Relaxed structures: Pm-3m Ti3InN(100) on Fm-3m GeTe(100)

5 cells of Ti3InN(100) on 5 of GeTe(100), with [01-2] along [01-3]; the film is strained by +0.6% and +0.6% in the plane and −0.6% along its normal. The learned potential PET-MAD placed the film on the substrate, for up to three pairs of terminations. DFT then relaxed up to 6 Å on each side of the interface, with the rest of the substrate held and the rest of the film rigid, and the same atoms of each slab alone.

The interface (40 Ge, 15 In, 15 N, 40 Te and 45 Ti atoms), relaxed in r2SCAN+rVV10:
155
Lattice="4.2036 8.4071 0 -8.4071 4.2036 0 0 0 48" pbc="T T F"
Te -4.203 4.084 6.732
Te 0.001 4.084 6.732
Te -4.203 8.287 6.732
Te 0.001 8.288 6.732
Te -4.203 12.491 6.732
Ge -2.101 2.268 6.904
Ge -6.304 6.472 6.904
Ge -2.101 6.472 6.904
Ge 2.103 6.472 6.904
Ge -2.101 10.676 6.904
Ge -0.004 0.092 9.567
Ge -4.208 4.295 9.567
Ge -0.004 4.295 9.567
Ge -4.208 8.499 9.567
Ge -0.004 8.499 9.567
Te -2.101 2.001 9.686
Te -6.305 6.205 9.686
Te -2.101 6.205 9.686
Te 2.102 6.205 9.686
Te -2.101 10.408 9.686
Te 0 0 12.709
Ge -2.102 2.102 12.709
Te -4.204 4.204 12.709
Te 0 4.204 12.709
Ge -6.305 6.305 12.709
Ge -2.102 6.305 12.709
Ge 2.102 6.305 12.709
Te -4.204 8.407 12.709
Te 0 8.407 12.709
Ge -2.102 10.509 12.709
Ge 0 0 15.681
Te -2.102 2.102 15.681
Ge -4.204 4.204 15.681
Ge 0 4.204 15.681
Te -6.305 6.305 15.681
Te -2.102 6.305 15.681
Te 2.102 6.305 15.681
Ge -4.204 8.407 15.681
Ge 0 8.407 15.681
Te -2.102 10.509 15.681
Te 0 0 18.654
Ge -2.102 2.102 18.654
Te -4.204 4.204 18.654
Te 0 4.204 18.654
Ge -6.305 6.305 18.654
Ge -2.102 6.305 18.654
Ge 2.102 6.305 18.654
Te -4.204 8.407 18.654
Te 0 8.407 18.654
Ge -2.102 10.509 18.654
Ge 0 0 21.626
Te -2.102 2.102 21.626
Ge -4.204 4.204 21.626
Ge 0 4.204 21.626
Te -6.305 6.305 21.626
Te -2.102 6.305 21.626
Te 2.102 6.305 21.626
Ge -4.204 8.407 21.626
Ge 0 8.407 21.626
Te -2.102 10.509 21.626
Ge -2.186 10.336 24.446
Ge -2.166 1.854 24.526
Ge -6.337 6.11 24.462
Ge -2.289 6.159 24.499
Te -8.365 4.183 24.573
Te -4.198 4.168 24.58
Te 0.011 4.214 24.569
Ge 2.004 6.174 24.554
Te -4.187 8.403 24.584
Te 0.016 8.384 24.567
Ge -0.094 4.32 27.313
Te 2.048 6.527 27.409
Te -2.061 2.28 27.462
Te -2.014 6.303 27.485
Te -5.974 6.504 27.967
Te -2.198 10.74 28.804
Ge -5.375 8.692 29.03
Ge -3.208 4.775 29.225
Ge -0.507 1.284 29.256
Ge 0.351 7.477 29.29
Ti 1.197 2.789 30.504
Ti -1.784 3.111 30.6
Ti -1.438 6.092 30.574
Ti -4.389 6.574 30.638
Ti 1.543 5.734 30.745
Ti -4.784 3.543 30.763
Ti -7.632 3.981 30.8
Ti -0.956 9.057 30.753
Ti -3.807 9.521 30.792
N -0.126 4.43 30.878
Ti 2.008 8.625 30.875
N -3.468 1.9 31.027
N -6.001 5.264 31.017
N -2.639 7.783 30.971
N 3.265 6.948 31.079
In -0.492 1.509 32.941
Ti -0.143 4.413 32.932
In -3.045 4.846 32.909
In 0.28 7.361 32.948
In -5.584 8.218 32.914
Ti -3.422 1.926 33.033
Ti -5.951 5.347 33.012
Ti -2.652 7.726 32.994
In -2.189 10.733 32.965
Ti 3.243 6.956 33.069
Ti 1.166 2.768 35.03
Ti -1.773 3.17 35.04
Ti -4.719 3.599 35.032
Ti -7.663 4.021 35.029
N -0.103 4.431 35.045
Ti 1.565 5.695 35.022
Ti -1.376 6.091 35.029
Ti -4.303 6.541 35.049
Ti 2.003 8.639 35.043
Ti -0.941 9.049 35.027
Ti -3.886 9.47 35.025
N -3.465 1.914 35.101
N -5.983 5.284 35.089
N 3.263 6.95 35.119
N -2.618 7.79 35.078
In -0.521 1.49 37.135
Ti -3.464 1.91 37.121
Ti -0.101 4.432 37.121
In -3.043 4.853 37.135
Ti -5.986 5.272 37.121
Ti 3.262 6.954 37.121
In 0.32 7.375 37.135
Ti -2.623 7.795 37.121
In -5.566 8.216 37.135
In -2.203 10.738 37.135
N -3.468 1.91 39.148
N -0.105 4.432 39.148
N -5.99 5.272 39.148
N 3.258 6.954 39.148
N -2.627 7.795 39.148
Ti 1.162 2.754 39.264
Ti -1.784 3.168 39.263
Ti -4.723 3.595 39.264
Ti -7.669 4.009 39.263
Ti 1.579 5.69 39.263
Ti -1.36 6.117 39.264
Ti -4.306 6.531 39.263
Ti 2.003 8.639 39.264
Ti -0.943 9.053 39.263
Ti -3.882 9.48 39.264
Ti -3.462 1.908 41.187
Ti -0.099 4.431 41.187
Ti -5.984 5.271 41.187
Ti 3.264 6.953 41.187
Ti -2.621 7.793 41.187
In -0.519 1.488 41.358
In -3.041 4.851 41.358
In 0.322 7.373 41.358
In -5.563 8.214 41.358
In -2.2 10.736 41.358

The strained slab of Pm-3m Ti3InN(100) alone (15 In, 15 N and 45 Ti atoms), relaxed in r2SCAN+rVV10:
75
Lattice="4.2036 8.4071 0 -8.4071 4.2036 0 0 0 24" pbc="T T F"
N -3.454 1.897 6.731
N -0.091 4.418 6.731
N -5.976 5.259 6.731
N 3.271 6.941 6.731
N -2.614 7.782 6.731
Ti 1.17 2.737 6.998
Ti -1.773 3.158 6.998
Ti -4.715 3.578 6.998
Ti -7.658 3.998 6.998
Ti 1.59 5.679 6.998
Ti -1.353 6.1 6.998
Ti -4.295 6.52 6.998
Ti 2.01 8.622 6.999
Ti -0.932 9.043 6.998
Ti -3.875 9.463 6.998
In -0.512 1.476 8.941
Ti -3.455 1.897 8.93
Ti -0.092 4.419 8.93
In -3.034 4.839 8.941
Ti -5.976 5.259 8.93
Ti 3.271 6.941 8.93
In 0.329 7.361 8.941
Ti -2.614 7.781 8.93
In -5.556 8.202 8.941
In -2.193 10.724 8.941
N -3.455 1.897 10.98
Ti 1.169 2.737 11.011
Ti -1.773 3.158 11.011
Ti -4.716 3.578 11.011
Ti -7.658 3.998 11.011
N -0.092 4.419 10.98
N -5.977 5.26 10.98
Ti 1.59 5.68 11.011
Ti -1.353 6.1 11.011
Ti -4.295 6.52 11.011
N 3.271 6.941 10.98
N -2.614 7.782 10.98
Ti 2.01 8.622 11.011
Ti -0.933 9.043 11.011
Ti -3.875 9.463 11.011
In -0.512 1.477 13.065
Ti -3.455 1.896 13.051
Ti -0.092 4.418 13.051
In -3.035 4.839 13.065
Ti -5.977 5.259 13.051
Ti 3.271 6.94 13.051
In 0.328 7.362 13.065
Ti -2.614 7.781 13.051
In -5.557 8.202 13.065
In -2.194 10.725 13.065
N -3.459 1.896 15.077
N -0.096 4.418 15.077
N -5.981 5.259 15.077
N 3.267 6.94 15.077
N -2.618 7.781 15.077
Ti 1.171 2.74 15.194
Ti -1.775 3.155 15.193
Ti -4.714 3.581 15.194
Ti -7.66 3.995 15.193
Ti 1.587 5.677 15.193
Ti -1.352 6.103 15.194
Ti -4.297 6.518 15.193
Ti 2.011 8.625 15.194
Ti -0.935 9.04 15.193
Ti -3.874 9.466 15.194
Ti -3.453 1.895 17.116
Ti -0.09 4.417 17.116
Ti -5.975 5.258 17.116
Ti 3.273 6.939 17.116
Ti -2.612 7.78 17.116
In -0.51 1.475 17.287
In -3.032 4.838 17.287
In 0.33 7.36 17.287
In -5.554 8.2 17.287
In -2.192 10.723 17.287

The interface (40 Ge, 15 In, 15 N, 40 Te and 45 Ti atoms), relaxed in r2SCAN+rVV10:
155
Lattice="4.2036 8.4071 0 -8.4071 4.2036 0 0 0 48" pbc="T T F"
Te -4.203 4.084 7.039
Te 0.001 4.084 7.039
Te -4.203 8.287 7.039
Te 0.001 8.288 7.039
Te -4.203 12.491 7.039
Ge -2.101 2.268 7.211
Ge -6.304 6.472 7.211
Ge -2.101 6.472 7.211
Ge 2.103 6.472 7.211
Ge -2.101 10.676 7.211
Ge -0.004 0.092 9.874
Ge -4.208 4.295 9.874
Ge -0.004 4.295 9.874
Ge -4.208 8.499 9.874
Ge -0.004 8.499 9.874
Te -2.101 2.001 9.993
Te -6.305 6.205 9.993
Te -2.101 6.205 9.993
Te 2.102 6.205 9.993
Te -2.101 10.408 9.993
Te 0 0 13.016
Ge -2.102 2.102 13.016
Te -4.204 4.204 13.016
Te 0 4.204 13.016
Ge -6.305 6.305 13.016
Ge -2.102 6.305 13.016
Ge 2.102 6.305 13.016
Te -4.204 8.407 13.016
Te 0 8.407 13.016
Ge -2.102 10.509 13.016
Ge 0 0 15.988
Te -2.102 2.102 15.988
Ge -4.204 4.204 15.988
Ge 0 4.204 15.988
Te -6.305 6.305 15.988
Te -2.102 6.305 15.988
Te 2.102 6.305 15.988
Ge -4.204 8.407 15.988
Ge 0 8.407 15.988
Te -2.102 10.509 15.988
Te 0 0 18.961
Ge -2.102 2.102 18.961
Te -4.204 4.204 18.961
Te 0 4.204 18.961
Ge -6.305 6.305 18.961
Ge -2.102 6.305 18.961
Ge 2.102 6.305 18.961
Te -4.204 8.407 18.961
Te 0 8.407 18.961
Ge -2.102 10.509 18.961
Ge 0 0 21.933
Te -2.102 2.102 21.933
Ge -4.204 4.204 21.933
Ge 0 4.204 21.933
Te -6.305 6.305 21.933
Te -2.102 6.305 21.933
Te 2.102 6.305 21.933
Ge -4.204 8.407 21.933
Ge 0 8.407 21.933
Te -2.102 10.509 21.933
Te 0.006 0.015 24.808
Ge -6.435 6.323 24.831
Ge -2.229 6.356 24.834
Ge 1.94 6.363 24.818
Te -4.189 8.389 24.816
Ge -2.268 10.541 24.809
Ge -2.293 2.091 24.852
Te -0.002 8.398 24.908
Te -4.2 4.197 24.965
Te 0.033 4.201 24.97
Te -2.065 2.162 27.796
Te -2.08 6.251 27.797
Te 2.312 6.273 27.879
Ge -4.221 8.507 27.93
Te -2.243 10.563 27.879
Ge -4.127 12.525 27.932
Ge -3.897 4.243 28.045
Ge -0.254 4.172 27.998
Te -6.263 6.321 28.167
Ge 0.024 8.429 29.281
Ti 0.96 3.608 30.502
Ti -5.093 4.827 30.517
Ti -4.174 10.51 30.463
Ti -2.402 1.35 30.551
In -2.076 4.222 30.586
In -8 4.962 30.627
In 1.319 6.607 30.646
Ti -1.76 7.103 30.55
In -4.557 7.668 30.626
In -1.261 10.244 30.66
N -4.176 10.524 32.54
N -2.498 1.264 32.576
Ti -0.814 2.52 32.622
N 0.864 3.766 32.551
N -5.014 4.669 32.562
Ti -0.412 5.443 32.647
Ti -3.334 5.922 32.627
Ti -6.277 6.323 32.615
N -1.643 7.174 32.574
Ti 0.032 8.421 32.561
Ti -5.879 9.258 32.644
Ti -3.732 2.994 32.659
Ti -6.678 3.38 32.657
Ti 2.964 7.985 32.662
Ti -2.907 8.858 32.664
Ti -2.494 1.269 34.66
Ti 0.855 3.792 34.655
In -2.071 4.22 34.685
Ti -5.002 4.649 34.661
In -7.956 5.059 34.678
In 1.277 6.741 34.678
Ti -1.649 7.168 34.659
In -4.598 7.585 34.68
In -1.217 10.102 34.68
Ti -4.175 10.524 34.655
N -2.494 1.277 36.724
Ti -0.812 2.536 36.746
Ti -3.754 2.96 36.748
Ti -6.697 3.376 36.746
N 0.869 3.799 36.724
N -5.016 4.64 36.724
Ti -0.392 5.482 36.748
Ti -3.334 5.899 36.746
Ti -6.277 6.323 36.748
N -1.653 7.162 36.724
Ti 2.971 8.004 36.748
Ti 0.029 8.421 36.746
Ti -2.914 8.845 36.748
Ti -5.856 9.261 36.746
N -4.175 10.525 36.724
Ti -2.492 1.276 38.811
Ti 0.871 3.799 38.811
In -2.069 4.219 38.8
Ti -5.014 4.639 38.811
In -7.954 5.06 38.8
In 1.294 6.741 38.8
Ti -1.651 7.161 38.811
In -4.591 7.582 38.8
In -1.228 10.104 38.8
Ti -4.174 10.524 38.811
Ti -0.808 2.535 40.77
Ti -3.748 2.953 40.771
Ti -6.693 3.375 40.77
Ti -0.385 5.475 40.771
Ti -3.33 5.898 40.77
Ti -6.27 6.316 40.771
Ti 2.978 7.997 40.771
Ti 0.032 8.42 40.77
Ti -2.907 8.838 40.771
Ti -5.853 9.26 40.77
N -2.486 1.273 41.022
N 0.876 3.795 41.022
N -5.009 4.636 41.022
N -1.646 7.158 41.022
N -4.168 10.521 41.022

The strained slab of Pm-3m Ti3InN(100) alone (15 In, 15 N and 45 Ti atoms), relaxed in r2SCAN+rVV10:
75
Lattice="4.2036 8.4071 0 -8.4071 4.2036 0 0 0 24" pbc="T T F"
In -2.07 4.221 6.709
In -7.955 5.062 6.709
In 1.293 6.743 6.709
In -4.592 7.584 6.709
In -1.229 10.106 6.709
Ti -2.489 1.279 6.862
Ti 0.874 3.801 6.862
Ti -5.011 4.641 6.862
Ti -1.649 7.164 6.862
Ti -4.171 10.527 6.861
N -2.49 1.279 8.864
Ti -0.809 2.54 8.899
Ti -3.751 2.96 8.899
Ti -6.694 3.38 8.899
N 0.872 3.801 8.864
N -5.013 4.641 8.864
Ti -0.388 5.482 8.899
Ti -3.331 5.902 8.899
Ti -6.273 6.323 8.899
N -1.65 7.164 8.864
Ti 2.974 8.004 8.899
Ti 0.032 8.425 8.899
Ti -2.91 8.845 8.899
Ti -5.853 9.265 8.899
N -4.172 10.527 8.864
Ti -2.491 1.279 10.933
Ti 0.872 3.801 10.933
In -2.07 4.221 10.946
Ti -5.013 4.642 10.933
In -7.955 5.062 10.946
In 1.293 6.743 10.946
Ti -1.65 7.164 10.933
In -4.592 7.584 10.946
In -1.23 10.106 10.946
Ti -4.173 10.527 10.933
N -2.492 1.279 12.993
Ti -0.81 2.538 13.015
Ti -3.753 2.962 13.016
Ti -6.695 3.378 13.015
N 0.871 3.801 12.993
N -5.014 4.642 12.993
Ti -0.39 5.484 13.016
Ti -3.332 5.901 13.015
Ti -6.275 6.325 13.016
N -1.651 7.164 12.993
Ti 2.973 8.006 13.016
Ti 0.031 8.423 13.015
Ti -2.912 8.847 13.016
Ti -5.854 9.263 13.015
N -4.173 10.527 12.993
Ti -2.49 1.278 15.08
Ti 0.872 3.801 15.08
In -2.067 4.221 15.069
Ti -5.013 4.641 15.08
In -7.952 5.062 15.069
In 1.296 6.743 15.069
Ti -1.65 7.163 15.08
In -4.589 7.584 15.069
In -1.227 10.106 15.069
Ti -4.172 10.526 15.08
Ti -0.806 2.537 17.039
Ti -3.746 2.955 17.039
Ti -6.691 3.377 17.039
Ti -0.383 5.477 17.039
Ti -3.329 5.9 17.039
Ti -6.268 6.318 17.039
Ti 2.98 7.999 17.039
Ti 0.034 8.422 17.039
Ti -2.905 8.84 17.039
Ti -5.851 9.262 17.039
N -2.485 1.275 17.29
N 0.878 3.797 17.29
N -5.007 4.638 17.29
N -1.644 7.16 17.29
N -4.166 10.523 17.29
